Relaxed structures: amorphous Fe67P18B15

A learned potential made each cell by melting and quenching, and DFT then relaxed it at 0 K.

A cell of the glass, with its volume free (B15Fe65P17), relaxed in r2SCAN:
97
Lattice="10.1348 0 0 0 10.1348 0 0 0 10.1348" pbc="T T T"
Fe 6.507 0.396 0.107
Fe 7.396 4.23 0.208
Fe 3.342 6.667 0.208
P 4.759 4.843 0.334
Fe 2.666 1.097 0.512
Fe 2.576 3.697 0.576
Fe 4.986 2.677 0.689
Fe 5.864 8.348 0.845
P 0.275 1.347 1.068
Fe 9.778 3.565 1.139
Fe 1.235 7.467 1.157
Fe 8.688 9.991 1.31
Fe 3.145 8.88 1.625
Fe 7.158 2.129 1.655
P 1.651 5.317 1.791
P 4.875 6.754 1.988
P 9.358 8.006 1.99
Fe 4.861 0.558 2.059
B 3.521 2.226 2.13
Fe 9.567 5.738 2.094
Fe 7.277 6.711 2.231
B 6.894 10.091 2.226
B 8.038 4.216 2.277
Fe 5.979 4.497 2.268
B 2.774 0.711 2.605
Fe 1.494 2.453 2.575
Fe 0.798 9.891 2.648
B 5.24 2.576 2.831
Fe 3.523 4.178 2.846
Fe 2.956 6.851 3.23
Fe 8.8 1.334 3.411
Fe 5.548 8.631 3.378
B 7.184 3.108 3.47
Fe 9.514 3.563 3.681
Fe 0.736 7.634 3.664
Fe 8.287 9.144 3.674
Fe 6.336 1.057 3.959
Fe 2.828 9.339 3.974
Fe 5.334 6.1 4.05
Fe 7.649 5.088 4.23
Fe 3.646 1.841 4.338
P 0.104 5.55 4.31
P 7.26 7.357 4.438
P 0.664 1.765 4.509
Fe 5.422 3.635 4.652
Fe 1.617 3.742 4.918
P 3.449 5.115 4.876
Fe 0.321 9.729 5.213
P 4.661 10.019 5.158
Fe 7.789 2.707 5.418
Fe 4.094 7.689 5.435
B 1.74 8.075 5.41
Fe 9.389 7.336 5.524
P 8.166 0.509 5.571
Fe 1.704 6.088 5.903
Fe 6.61 9.035 5.943
Fe 9.188 4.656 6.177
Fe 5.718 1.717 6.253
P 6.692 4.402 6.448
Fe 2.655 9.639 6.423
Fe 1.794 1.877 6.538
Fe 7.092 6.554 6.454
B 3.799 1.194 6.626
Fe 3.683 3.368 6.565
Fe 4.769 5.557 6.614
Fe 9.56 1.956 7.144
B 5.428 7.503 7.153
Fe 9.036 9.409 7.285
B 0.004 6.122 7.408
Fe 0.878 8.044 7.394
B 8.805 7.308 7.46
Fe 0.996 4.11 7.553
Fe 4.846 9.439 7.606
P 0.925 0.207 7.77
Fe 7.197 0.783 7.828
Fe 3.326 7.311 7.76
Fe 7.697 3.152 7.947
B 1.607 6.156 8.044
Fe 7.093 8.113 8.342
Fe 8.396 5.458 8.416
Fe 4.839 1.54 8.532
Fe 5.475 3.873 8.457
Fe 3.197 4.971 8.536
P 2.931 2.713 8.635
Fe 5.493 6.302 8.851
Fe 2.701 9.26 8.936
B 9.395 3.681 9.068
Fe 0.855 2.306 9.222
B 1.603 7.442 9.299
P 8.325 9.618 9.366
B 6.612 2.305 9.497
Fe 9.427 7.496 9.488
Fe 0.62 5.29 9.736
Fe 8.656 1.824 9.769
Fe 0.611 9.516 9.947
P 4.456 9.911 10.009
P 7.349 6.631 10.125

A cell of the glass, with its volume free (B15Fe69P19), relaxed in r2SCAN:
103
Lattice="10.3763 0 0 0 10.3763 0 0 0 10.3763" pbc="T T T"
B 3.421 0.214 0.02
Fe 7.387 1.135 0.105
Fe 4.126 7.982 0.095
Fe 0.854 0.466 0.259
B 8.075 7.277 0.412
P 8.032 5.123 0.522
Fe 9.108 9.044 0.576
Fe 1.217 8.093 0.756
Fe 5.437 10.098 0.824
Fe 2.633 1.912 0.977
Fe 10.084 4.524 1.246
Fe 4.44 3.661 1.344
P 4.534 5.878 1.309
P 6.022 2.179 1.406
B 0.595 2.427 1.378
B 1.016 6.173 1.587
Fe 2.756 9.695 1.693
P 7.574 10.078 1.735
Fe 1.988 4.178 1.778
Fe 7.932 3.227 1.976
Fe 9.362 1.089 2.087
Fe 7.023 7.973 2.054
Fe 9.435 7.06 2.16
Fe 6.425 5.233 2.296
Fe 2.967 7.042 2.287
P 4.774 8.518 2.283
Fe 4.421 0.986 2.541
Fe 0.123 9.263 2.686
B 1.027 7.391 2.919
Fe 1.516 1.193 3.029
P 3.266 2.774 3.093
Fe 10.083 3.119 3.298
P 9.19 5.133 3.301
B 1.986 8.752 3.337
Fe 5.8 2.921 3.55
Fe 1.089 5.426 3.566
B 8.555 8.336 3.634
B 8.187 2.085 3.706
Fe 8.05 0.003 3.85
Fe 5.142 6.893 3.865
B 10.247 0.292 3.953
Fe 3.771 4.866 3.955
Fe 7.668 6.455 4.105
Fe 3.802 9.361 4.132
P 5.773 0.37 4.181
B 6.028 5.042 4.266
Fe 1.708 3.339 4.628
Fe 10.042 7.075 4.619
Fe 7.828 3.912 4.721
Fe 2.562 7.196 4.76
Fe 6.671 8.641 4.771
Fe 1.691 10.166 5.147
Fe 3.631 1.619 5.201
Fe 9.702 1.593 5.22
Fe 9.509 9.302 5.385
Fe 7.047 1.634 5.508
P 10.167 3.714 5.706
Fe 5.303 3.846 5.708
P 4.783 7.918 5.842
Fe 1.27 5.592 6.14
Fe 6.447 6.019 6.133
P 3.077 4.013 6.247
P 8.311 7.472 6.183
P 0.894 8.093 6.197
Fe 5.005 10.222 6.285
B 5.457 2.03 6.655
Fe 8.908 5.302 6.692
Fe 4.006 5.969 6.745
P 8.626 0.421 6.767
Fe 1.611 2.144 6.831
Fe 2.956 8.599 6.869
B 2.941 0.223 7.158
Fe 7.071 9.139 7.216
Fe 7.095 3.512 7.268
Fe 0.708 10.276 7.503
Fe 9.524 2.47 7.574
B 4.302 1.269 7.685
Fe 4.455 3.309 7.954
Fe 6.502 1.079 8.164
P 5.986 5.242 8.186
Fe 1.005 7.27 8.224
Fe 5.372 7.563 8.171
P 0.404 5.149 8.347
Fe 8.045 7.01 8.532
P 3.125 7.088 8.612
Fe 4.639 9.812 8.739
B 0.497 1.579 8.793
Fe 2.586 1.377 8.865
B 7.92 2.414 8.875
Fe 9.031 0.345 8.962
Fe 8.817 4.38 8.977
P 0.048 8.881 9.245
Fe 2.344 9.242 9.227
Fe 4.253 5.381 9.511
Fe 1.014 3.354 9.704
Fe 6.927 8.914 9.739
P 3.192 3.529 9.828
Fe 4.797 1.717 9.881
Fe 6.52 3.582 9.882
Fe 1.949 5.696 10.167
Fe 9.906 6.498 10.161
Fe 9.401 2.371 10.308
Fe 6.305 6.428 10.297

A cell of the glass, with its volume free (B15Fe65P17), relaxed in r2SCAN:
97
Lattice="10.1458 0 0 0 10.1458 0 0 0 10.1458" pbc="T T T"
B 1.277 2.916 0.237
B 4.528 6.663 0.17
B 4.661 2.496 0.282
Fe 3.933 4.597 0.329
Fe 6.261 5.301 0.277
P 7.951 6.997 0.628
Fe 4.05 8.624 0.835
B 1.181 6.187 1.182
Fe 7.499 9.307 1.175
Fe 2.971 2.425 1.321
P 7.804 3.66 1.274
Fe 2.617 0.224 1.815
Fe 5.18 0.797 1.751
Fe 1.654 4.359 1.837
Fe 9.446 5.272 1.848
Fe 10.142 9.928 1.786
Fe 0.321 2.269 1.933
Fe 5.651 3.349 1.899
Fe 5.883 7.121 1.86
Fe 1.685 8.081 1.882
Fe 3.349 6.416 2.003
Fe 7.897 1.411 2.07
P 3.678 4.18 2.743
B 5.323 5.309 2.691
Fe 8.355 7.41 2.813
P 6.398 8.918 3.124
B 0.304 4.036 3.31
Fe 4.124 8.489 3.332
Fe 0.914 6.188 3.405
Fe 8.481 3.458 3.516
B 2.058 9.466 3.548
P 6.163 1.913 3.598
Fe 3.946 2.105 3.579
P 0.27 8.396 3.589
Fe 1.667 1.428 3.686
P 9.566 1.266 3.813
Fe 8.478 9.504 3.874
P 8.151 5.626 4.071
Fe 6.115 6.657 4.182
Fe 2.053 4.04 4.365
Fe 3.623 5.9 4.364
Fe 6.113 4.086 4.488
Fe 2.216 7.827 4.854
Fe 3.541 0.02 4.963
Fe 7.761 1.626 5.071
Fe 9.886 4.783 5.202
Fe 6.2 9.65 5.284
B 1.508 5.858 5.481
Fe 1.082 9.928 5.504
P 2.717 2.232 5.558
Fe 9.995 7.409 5.561
Fe 5.155 1.761 5.748
B 8.376 3.429 5.717
Fe 0.197 2.228 5.819
Fe 7.603 7.765 5.895
Fe 4.573 7.908 5.895
P 5.24 5.635 6.007
Fe 7.53 5.387 6.294
Fe 8.898 9.971 6.292
Fe 4.063 3.84 6.568
B 2.91 8.933 6.582
B 6.961 0.861 6.791
Fe 1.554 4.156 6.817
Fe 6.729 3.066 6.957
Fe 2.646 6.73 6.978
Fe 2.574 0.795 7.324
Fe 5.046 0.08 7.449
B 0.426 0.662 7.391
P 6.009 8.024 7.547
Fe 9.144 4.035 7.598
Fe 0.255 6.193 7.618
B 4.35 2.048 7.734
P 9.225 8.238 7.706
Fe 1.211 8.819 7.79
Fe 8.586 1.612 7.903
P 0.674 2.554 8.18
Fe 5.06 5.984 8.21
B 6.976 4.8 8.3
Fe 7.73 6.725 8.334
Fe 7.405 9.629 8.349
P 3.029 5 8.395
Fe 3.789 8.443 8.497
Fe 5.352 3.475 8.844
Fe 2.807 2.878 8.937
B 7.564 3.305 8.91
Fe 3.777 0.783 9.579
Fe 0.936 4.8 9.603
Fe 0.987 0.935 9.674
Fe 8.661 5.065 9.737
Fe 2.455 6.823 9.742
Fe 6.098 7.777 9.751
P 5.684 9.855 9.854
Fe 6.722 1.721 10.008
Fe 9.285 2.741 10.023
Fe 0.028 7.367 9.965
P 1.946 9.108 9.988
P 8.871 0.489 10.059

A cell of the glass, with its volume free (B15Fe69P19), relaxed in r2SCAN:
103
Lattice="10.3657 0 0 0 10.3657 0 0 0 10.3657" pbc="T T T"
Fe 2.307 5.512 0.025
Fe 0.706 7.648 0.016
Fe 7.444 5.545 0.059
Fe 8.813 9.468 0.221
Fe 4.788 6.547 0.319
B 0.757 9.686 0.316
Fe 2.329 0.782 0.364
P 4.515 10.235 0.439
B 2.696 3.394 0.557
Fe 10.003 5.419 0.572
Fe 2.803 8.582 0.971
Fe 10.292 0.961 1.272
Fe 4.457 2.176 1.303
Fe 6.967 2.958 1.522
Fe 6.577 0.413 1.573
P 5.885 4.955 1.6
B 6.688 6.956 1.676
Fe 8.862 7.266 1.735
Fe 5.254 8.526 1.656
B 7.318 8.757 1.676
B 10.253 8.855 1.705
Fe 9.422 3.315 1.858
Fe 3.769 4.45 1.928
B 8.457 1.462 1.984
P 3.08 6.566 2.08
Fe 1.888 2.205 2.219
Fe 1.395 4.495 2.199
Fe 0.877 6.971 2.529
Fe 1.4 9.887 2.482
Fe 4.024 0.184 2.689
B 9.872 5.32 2.673
Fe 8.647 9.904 2.669
Fe 7.76 5.263 2.811
B 5.649 1.753 3.112
Fe 5.145 6.499 3.18
Fe 5.523 3.913 3.602
Fe 7.197 7.967 3.613
Fe 7.657 1.957 3.745
Fe 2.748 8.252 3.748
Fe 10.158 1.394 3.844
Fe 3.759 2.321 3.827
P 4.957 8.709 3.827
Fe 10.237 8.66 4.01
P 2.117 0.823 4.104
B 0.744 5.252 4.117
Fe 2.936 5.39 4.081
Fe 9.555 3.799 4.213
Fe 6.276 0.025 4.32
Fe 9.257 6.354 4.378
Fe 1.621 3.212 4.758
P 7.369 4.026 4.802
P 8.476 10.295 4.825
B 3.89 3.79 5.201
Fe 1.205 6.978 5.234
Fe 3.756 10.123 5.176
Fe 5.667 2.145 5.365
B 10.304 2.431 5.707
Fe 5.245 5.377 5.747
P 7.466 6.991 5.655
Fe 5.57 8.053 5.812
P 3.444 6.928 5.94
Fe 1.35 0.825 6.165
Fe 10.361 4.859 6.211
Fe 2.414 4.844 6.412
Fe 3.35 2.205 6.536
P 0.591 8.947 6.467
Fe 8.575 2.952 6.65
Fe 7.619 5.059 6.705
Fe 9.466 0.627 6.769
Fe 9.488 7.152 6.764
Fe 7.581 9.297 6.774
Fe 5.371 0.173 6.993
B 4.155 4.048 6.965
P 7.27 1.268 7.334
P 3.162 10.352 7.27
Fe 0.69 2.92 7.523
Fe 3.797 8.346 7.506
Fe 5.514 2.828 7.713
Fe 1.445 7.057 7.718
Fe 7.434 7.071 7.971
Fe 3.892 5.764 8.16
P 5.802 8.551 8.181
P 1.251 4.951 8.434
Fe 9.794 8.892 8.399
P 2.025 1.522 8.543
Fe 9.407 4.946 8.536
P 6.116 5.32 8.454
B 8.505 0.096 8.664
B 9.37 2.785 8.744
Fe 2.969 3.546 8.725
Fe 7.391 3.536 8.923
Fe 1.845 9.439 8.894
Fe 4.206 1.292 9.042
Fe 6.589 0.028 9.209
Fe 0.024 0.828 9.159
P 3.084 7.554 9.374
P 9.005 7.08 9.583
P 6.114 2.041 9.977
Fe 4.88 4.048 10.059
Fe 0.683 3.146 10.224
B 8.894 3.757 10.242
Fe 6.871 8.05 10.179
Fe 8.392 1.664 10.276
